Relaxed structures: Im-3m Li(111) on P-62m Pd2Si(0001)

7 cells of Li(111) on 4 of Pd2Si(0001), with [2-31] along [11-20]; the film is strained by −0.5% and −0.5% in the plane and +0.4% along its normal. The learned potential PET-MAD placed the film on the substrate, for up to three pairs of terminations. DFT then relaxed up to 6 Å on each side of the interface, with the rest of the substrate held and the rest of the film rigid, and the same atoms of each slab alone.

The interface (Li84Pd96Si48), relaxed in r2SCAN+rVV10:
228
Lattice="12.9312 0 0 -6.4656 11.1988 0 0 0 38.4" pbc="T T F"
Si 0 0.002 7.251
Si 6.465 0.002 7.251
Si -3.233 5.601 7.251
Si 3.233 5.601 7.251
Pd 2.462 0 7.378
Pd 8.927 0 7.378
Pd -1.232 2.133 7.378
Pd 5.233 2.133 7.378
Pd 2.002 3.471 7.38
Pd 8.467 3.471 7.38
Pd -0.771 5.6 7.378
Pd 5.694 5.6 7.378
Pd -4.465 7.732 7.378
Pd 2.001 7.732 7.378
Pd -1.231 9.07 7.38
Pd 5.235 9.07 7.38
Si 3.232 1.868 8.835
Si 9.697 1.868 8.835
Si 0 3.735 8.839
Si 6.466 3.735 8.839
Si -0.001 7.467 8.835
Si 6.465 7.467 8.835
Si -3.233 9.334 8.839
Si 3.233 9.334 8.839
Pd 4.737 0.002 9.03
Pd 11.203 0.002 9.03
Pd 0.864 1.499 9.028
Pd 7.33 1.499 9.028
Pd -2.368 4.103 9.028
Pd 4.098 4.103 9.028
Pd 1.504 5.601 9.03
Pd 7.97 5.601 9.03
Pd -2.368 7.099 9.028
Pd 4.097 7.099 9.028
Pd -5.6 9.702 9.028
Pd 0.865 9.702 9.028
Si 0 0 10.743
Si 6.466 0 10.743
Si -3.232 5.599 10.743
Si 3.233 5.599 10.743
Pd 2.554 0 10.758
Pd 9.02 0 10.758
Pd 5.186 2.211 10.758
Pd 11.652 2.211 10.758
Pd 1.955 3.389 10.758
Pd 8.42 3.389 10.758
Pd -0.679 5.6 10.758
Pd 5.787 5.6 10.758
Pd 1.953 7.81 10.758
Pd 8.419 7.81 10.758
Pd -1.278 8.988 10.758
Pd 5.187 8.988 10.758
Pd 4.753 0 12.466
Pd 11.219 0 12.466
Pd 0.856 1.483 12.466
Pd 7.322 1.483 12.466
Si 3.233 1.866 12.466
Si 9.698 1.866 12.466
Si 0 3.733 12.466
Si 6.466 3.733 12.466
Pd -2.377 4.116 12.466
Pd 4.089 4.116 12.466
Pd 1.52 5.599 12.466
Pd 7.986 5.599 12.466
Pd -2.377 7.082 12.466
Pd 4.089 7.082 12.466
Si 0 7.466 12.466
Si 6.466 7.466 12.466
Si -3.233 9.332 12.466
Si 3.233 9.332 12.466
Pd -5.609 9.716 12.466
Pd 0.856 9.716 12.466
Si 0 0 14.212
Pd 2.544 0 14.212
Si 6.466 0 14.212
Pd 9.009 0 14.212
Pd -1.272 2.203 14.212
Pd 5.194 2.203 14.212
Pd 1.961 3.396 14.212
Pd 8.427 3.396 14.212
Si -3.233 5.599 14.212
Pd -0.689 5.599 14.212
Si 3.233 5.599 14.212
Pd 5.777 5.599 14.212
Pd -4.505 7.802 14.212
Pd 1.961 7.802 14.212
Pd -1.272 8.996 14.212
Pd 5.194 8.996 14.212
Pd 11.21 0.041 15.924
Pd 7.337 1.475 15.932
Si 3.214 1.865 15.889
Si 9.688 1.869 15.888
Si -0.009 3.738 15.858
Si 6.461 3.714 15.859
Pd 4.063 4.099 15.941
Pd 10.535 4.094 15.926
Si 6.475 7.449 15.883
Si 0.022 7.483 15.891
Si -3.226 9.341 15.892
Si 3.237 9.345 15.864
Pd 4.786 0.037 15.982
Pd 0.805 1.497 15.97
Pd 8 5.545 15.968
Pd 1.525 5.609 15.956
Pd -2.345 7.038 15.966
Pd 4.107 7.067 15.965
Pd 7.278 9.731 15.989
Pd 0.885 9.76 15.975
Pd 2.525 0.07 17.613
Pd -4.476 7.757 17.56
Pd -1.229 9.008 17.609
Pd 5.36 2.284 17.725
Pd 1.927 3.421 17.693
Pd -0.71 5.403 17.699
Pd 5.755 5.463 17.665
Si 3.222 5.565 17.749
Pd 2.002 7.816 17.666
Pd 5.004 9.144 17.685
Si 6.575 0.093 17.787
Pd 9.04 0.138 17.797
Si 12.797 0.093 17.768
Pd 11.531 2.195 17.803
Pd 8.502 3.284 17.795
Si 9.721 5.449 17.756
Si 6.443 7.478 18.84
Si -0.008 7.431 18.992
Si -3.216 9.327 19.035
Si 3.252 1.873 19.055
Pd -5.597 9.703 19.215
Si -0.018 3.733 19.33
Pd -2.404 7.081 19.306
Si 3.218 9.341 19.339
Pd -1.692 11.177 19.349
Si 6.463 3.709 19.373
Pd 7.987 5.618 19.396
Pd 4.081 7.092 19.405
Pd 0.839 9.712 19.445
Pd 0.859 1.472 19.479
Si 9.69 1.876 19.493
Pd 4.101 4.128 19.522
Pd 1.52 5.581 19.481
Pd 11.225 0.013 19.703
Pd 10.52 4.15 19.718
Pd 7.295 1.458 19.767
Li 5.863 5.896 20.689
Li 5.47 8.823 20.739
Li -3.807 11.122 20.745
Li 2.073 3.348 20.774
Li -0.792 5.847 20.828
Li 1.775 7.707 20.77
Li 8.271 8.02 20.918
Li -1.321 8.806 20.867
Li 4.858 1.95 20.999
Li 8.332 3.617 21.009
Li 2.438 10.985 21.05
Li -0.959 2.28 21.122
Li 3.378 5.729 21.442
Li -6.295 10.959 21.372
Li 9.489 5.952 21.548
Li -0.152 10.946 21.637
Li 9.684 1.892 22.111
Li 5.805 3.91 22.115
Li 3.636 8.792 22.26
Li 0.862 5.012 22.442
Li 1.669 1.516 22.626
Li -2.033 4.245 23.055
Li -3.04 9.672 23.123
Li 11.367 0.104 23.328
Li 7.189 1.779 23.288
Li 6.116 6.786 23.299
Li 0.821 8.217 23.258
Li 3.246 3.669 23.51
Li -1.65 7.112 23.917
Li 7.085 9.441 23.901
Li 4.385 1.096 24.063
Li 8.12 4.553 24.061
Li 3.246 6.431 24.216
Li 2.22 10.647 24.227
Li -0.171 2.65 24.297
Li 9.807 2.216 25.124
Li 8.738 7.208 25.113
Li -0.51 10.118 25.13
Li 5.41 3.944 25.185
Li 0.561 5.457 25.194
Li 4.401 8.786 25.204
Li 1.599 0.562 25.281
Li 11.662 0.128 26.248
Li 7.043 1.727 26.248
Li 2.425 3.327 26.248
Li -2.193 4.927 26.248
Li 6.119 6.527 26.248
Li 1.501 8.127 26.248
Li -3.117 9.726 26.248
Li 4.276 1.197 27.124
Li -0.342 2.796 27.124
Li 7.971 4.396 27.124
Li 3.353 5.996 27.124
Li -1.266 7.596 27.124
Li 7.047 9.196 27.124
Li 2.429 10.796 27.124
Li 1.508 0.662 28.257
Li 9.821 2.262 28.257
Li 5.203 3.861 28.257
Li 0.584 5.461 28.257
Li -4.034 7.061 28.257
Li 4.279 8.661 28.257
Li -0.339 10.261 28.257
Li 11.666 0.127 29.281
Li 7.048 1.726 29.281
Li 2.429 3.326 29.281
Li -2.189 4.926 29.281
Li 6.124 6.526 29.281
Li 1.506 8.126 29.281
Li -3.113 9.725 29.281
Li 4.284 1.191 29.946
Li -0.335 2.791 29.946
Li 7.978 4.391 29.946
Li 3.36 5.991 29.946
Li -1.258 7.591 29.946
Li 7.054 9.191 29.946
Li 2.436 10.79 29.946
Li 1.512 0.655 31.297
Li 9.825 2.254 31.297
Li 5.207 3.854 31.297
Li 0.589 5.454 31.297
Li -4.03 7.054 31.297
Li 4.283 8.654 31.297
Li -0.335 10.254 31.297

The strained slab of Im-3m Li(111) alone (Li84), relaxed in r2SCAN+rVV10:
84
Lattice="12.9312 0 0 -6.4656 11.1988 0 0 0 25.6" pbc="T T F"
Li 4.583 8.327 6.826
Li 2.796 3.759 7.644
Li 1.506 7.871 7.706
Li -3.296 9.265 7.659
Li 11.494 0.25 7.755
Li 7.246 2.605 7.946
Li 6.648 5.923 7.941
Li 9.696 4.675 8.024
Li 2.093 10.848 8.511
Li 4.427 1.097 8.613
Li -0.386 3.141 8.633
Li -1.316 7.069 8.711
Li 6.812 9.028 8.805
Li 3.721 6.266 8.886
Li 1.477 0.674 9.374
Li -0.533 9.909 9.535
Li 4.061 8.969 9.612
Li 9.808 2.152 9.71
Li 5.183 3.838 9.736
Li 0.902 5.494 9.717
Li 8.855 7.032 9.765
Li 6.932 1.453 10.647
Li 2.475 3.232 10.601
Li -3.241 9.719 10.609
Li 11.752 0.18 10.698
Li -2.023 4.877 10.737
Li 1.476 8.136 10.717
Li 6.002 6.677 10.778
Li 7.947 4.328 11.111
Li 4.229 1.115 11.604
Li -0.279 2.767 11.598
Li -1.327 7.581 11.622
Li 2.463 10.802 11.597
Li 3.318 5.914 11.706
Li 7.03 9.213 11.692
Li 1.504 0.633 12.609
Li 4.249 8.63 12.606
Li -0.343 10.215 12.624
Li 9.793 2.282 12.663
Li 5.251 3.81 12.657
Li 0.546 5.447 12.669
Li 8.849 6.971 12.67
Li 11.656 0.09 13.67
Li 7.038 1.69 13.67
Li 2.42 3.29 13.67
Li -2.199 4.89 13.67
Li 6.114 6.49 13.67
Li 1.496 8.089 13.67
Li -3.122 9.689 13.67
Li 4.271 1.159 14.546
Li -0.347 2.759 14.546
Li 7.966 4.359 14.546
Li 3.348 5.959 14.546
Li -1.271 7.559 14.546
Li 7.042 9.159 14.546
Li 2.424 10.758 14.546
Li 1.503 0.625 15.68
Li 9.816 2.224 15.68
Li 5.197 3.824 15.68
Li 0.579 5.424 15.68
Li -4.039 7.024 15.68
Li 4.274 8.624 15.68
Li -0.344 10.224 15.68
Li 11.661 0.089 16.704
Li 7.043 1.689 16.704
Li 2.424 3.289 16.704
Li -2.194 4.889 16.704
Li 6.119 6.489 16.704
Li 1.501 8.088 16.704
Li -3.118 9.688 16.704
Li 4.279 1.154 17.368
Li -0.34 2.754 17.368
Li 7.973 4.354 17.368
Li 3.355 5.954 17.368
Li -1.264 7.553 17.368
Li 7.049 9.153 17.368
Li 2.431 10.753 17.368
Li 1.507 0.617 18.72
Li 9.82 2.217 18.72
Li 5.202 3.817 18.72
Li 0.584 5.417 18.72
Li -4.035 7.017 18.72
Li 4.278 8.617 18.72
Li -0.34 10.216 18.72

The interface (Li84Pd96Si48), relaxed in r2SCAN+rVV10:
228
Lattice="12.9312 0 0 -6.4656 11.1988 0 0 0 38.4" pbc="T T F"
Pd 0.886 1.543 7.242
Pd 7.352 1.543 7.242
Pd -2.342 4.059 7.241
Pd 4.123 4.059 7.241
Pd 1.451 5.595 7.243
Pd 7.917 5.595 7.243
Pd -2.346 7.143 7.242
Pd 4.119 7.143 7.242
Pd -5.575 9.659 7.241
Pd 0.89 9.659 7.241
Pd -1.782 11.195 7.243
Pd 4.684 11.195 7.243
Si 3.231 1.868 7.512
Si 9.697 1.868 7.512
Si -0.002 3.733 7.537
Si 6.463 3.733 7.537
Si -0.002 7.467 7.512
Si 6.464 7.467 7.512
Si -3.235 9.332 7.537
Si 3.231 9.332 7.537
Si 0 0 8.865
Si 6.465 0 8.865
Si -3.233 5.599 8.865
Si 3.233 5.599 8.865
Pd 2.513 0.008 8.972
Pd 8.979 0.008 8.972
Pd 5.2 2.173 8.971
Pd 11.666 2.173 8.971
Pd 1.981 3.42 8.973
Pd 8.447 3.42 8.973
Pd -0.719 5.607 8.972
Pd 5.746 5.607 8.972
Pd 1.968 7.773 8.971
Pd 8.433 7.773 8.971
Pd -1.252 9.02 8.973
Pd 5.214 9.02 8.973
Pd 4.76 0 10.69
Pd 11.226 0 10.69
Pd 0.851 1.479 10.689
Pd 7.316 1.479 10.689
Pd -2.378 4.123 10.689
Pd 4.088 4.123 10.689
Pd 1.528 5.599 10.69
Pd 7.993 5.599 10.69
Pd -2.382 7.078 10.689
Pd 4.083 7.078 10.689
Pd -5.611 9.723 10.689
Pd 0.855 9.723 10.689
Si 3.231 1.868 10.762
Si 9.697 1.868 10.762
Si 0.001 3.735 10.757
Si 6.467 3.735 10.757
Si -0.001 7.468 10.762
Si 6.464 7.468 10.762
Si -3.232 9.334 10.757
Si 3.234 9.334 10.757
Si 0 0 12.429
Pd 2.544 0 12.429
Si 6.466 0 12.429
Pd 9.009 0 12.429
Pd -1.272 2.203 12.429
Pd 5.194 2.203 12.429
Pd 1.961 3.396 12.429
Pd 8.427 3.396 12.429
Si -3.233 5.599 12.429
Pd -0.689 5.599 12.429
Si 3.233 5.599 12.429
Pd 5.777 5.599 12.429
Pd -4.505 7.802 12.429
Pd 1.961 7.802 12.429
Pd -1.272 8.996 12.429
Pd 5.194 8.996 12.429
Pd 4.753 0 14.175
Pd 11.219 0 14.175
Pd 0.856 1.483 14.175
Pd 7.322 1.483 14.175
Si 3.233 1.866 14.175
Si 9.698 1.866 14.175
Si 0 3.733 14.175
Si 6.466 3.733 14.175
Pd -2.377 4.116 14.175
Pd 4.089 4.116 14.175
Pd 1.52 5.599 14.175
Pd 7.986 5.599 14.175
Pd -2.377 7.082 14.175
Pd 4.089 7.082 14.175
Si 0 7.466 14.175
Si 6.466 7.466 14.175
Si -3.233 9.332 14.175
Si 3.233 9.332 14.175
Pd -5.609 9.716 14.175
Pd 0.856 9.716 14.175
Pd 5.124 2.164 15.832
Pd 8.467 3.372 15.822
Pd 5.771 5.619 15.811
Pd 2.538 0.039 15.929
Pd 11.657 2.197 15.922
Si 3.102 5.631 15.929
Si -3.141 5.69 15.918
Pd -4.356 7.891 15.924
Pd 5.233 8.983 15.934
Pd 2.56 11.028 15.912
Si 0.033 11.073 15.924
Si 0.013 0.006 15.962
Pd 1.753 3.523 15.961
Pd -0.649 5.75 16.043
Pd 1.85 7.751 16.035
Pd -1.163 8.914 16.033
Si 6.451 3.708 17.31
Pd 7.324 1.426 17.445
Pd 8 5.62 17.444
Si 9.654 1.831 17.519
Pd 4.021 4.119 17.464
Si 6.528 7.452 17.526
Pd 4.796 0.07 17.607
Si 3.215 1.909 17.598
Pd 10.461 4.142 17.569
Pd 4.171 6.945 17.598
Si -3.134 9.395 17.648
Pd 4.706 11.128 17.643
Pd 0.825 1.593 17.685
Si -0.109 3.802 17.714
Si 3.315 9.188 17.718
Pd -5.478 9.712 17.686
Si -0.03 7.505 17.809
Pd 1.022 9.712 17.945
Pd -2.428 7.114 17.967
Pd 1.462 5.612 18.066
Pd 5.389 2.354 19.145
Pd 8.206 3.457 19.113
Pd 11.45 2.086 19.183
Pd 5.87 5.181 19.216
Pd 5.399 8.9 19.162
Pd 2.512 0.224 19.282
Si 0.007 0.016 19.444
Pd -1.276 9.27 19.401
Si 6.432 0.207 19.514
Si 3.529 5.462 19.521
Si 9.445 5.485 19.501
Pd -1 5.147 19.616
Pd 8.815 0.792 19.668
Pd 7.792 7.249 19.676
Pd 2.668 7.77 19.674
Pd 2.784 3.155 19.757
Li 0.48 2.997 20.281
Li 0.22 7.37 20.318
Li -3.73 9.168 20.262
Li 3.86 10.241 20.392
Li 5.28 7.052 20.806
Li 10.107 3.36 20.851
Li 1.309 9.767 20.918
Li 4.173 1.063 21.03
Li 1.603 5.399 21.035
Li -2.27 7.116 21.019
Li 7.063 2.254 21.051
Li 7.455 4.906 21.161
Li 6.698 9.357 21.348
Li 4.623 3.879 21.408
Li 11.663 1.121 21.492
Li 1.509 0.646 21.65
Li -1.276 9.8 21.91
Li -0.75 4.749 22.211
Li 3.207 7.928 22.18
Li 9.043 1.139 22.305
Li 8.153 7.019 22.311
Li 2.085 3.075 22.812
Li 0.443 7.522 23.137
Li -3.76 9.483 23.286
Li 6.213 0.961 23.379
Li 9.598 4.328 23.426
Li 5.413 5.89 23.421
Li 4.549 10.374 23.408
Li -1.018 2.281 24.07
Li 7.04 3.628 24.052
Li 2.512 5.597 24.116
Li -2.184 7.028 24.143
Li 1.687 10.062 24.106
Li 3.513 0.84 24.18
Li 6.417 8.477 24.225
Li 0.735 0.103 24.891
Li 9.117 1.657 25.14
Li 4.401 3.402 25.118
Li -1.113 9.697 25.106
Li -0.195 4.928 25.159
Li 8.117 6.377 25.24
Li 3.59 8.057 25.237
Li 6.309 1.161 26.254
Li 1.69 2.76 26.254
Li 10.003 4.36 26.254
Li 5.385 5.96 26.254
Li 0.767 7.56 26.254
Li -3.852 9.16 26.254
Li 4.461 10.76 26.254
Li 3.542 0.63 27.13
Li -1.077 2.23 27.13
Li 7.236 3.83 27.13
Li 2.618 5.429 27.13
Li -2 7.029 27.13
Li 6.313 8.629 27.13
Li 1.694 10.229 27.13
Li 0.773 0.095 28.264
Li 9.086 1.695 28.264
Li 4.468 3.295 28.264
Li -0.15 4.895 28.264
Li 8.163 6.494 28.264
Li 3.544 8.094 28.264
Li -1.074 9.694 28.264
Li 6.313 1.16 29.288
Li 1.695 2.759 29.288
Li 10.008 4.359 29.288
Li 5.389 5.959 29.288
Li 0.771 7.559 29.288
Li -3.847 9.159 29.288
Li 4.466 10.758 29.288
Li 3.549 0.625 29.952
Li -1.069 2.225 29.952
Li 7.244 3.824 29.952
Li 2.625 5.424 29.952
Li -1.993 7.024 29.952
Li 6.32 8.624 29.952
Li 1.702 10.224 29.952
Li 0.778 0.088 31.304
Li 9.091 1.688 31.304
Li 4.472 3.288 31.304
Li -0.146 4.887 31.304
Li 8.167 6.487 31.304
Li 3.549 8.087 31.304
Li -1.07 9.687 31.304
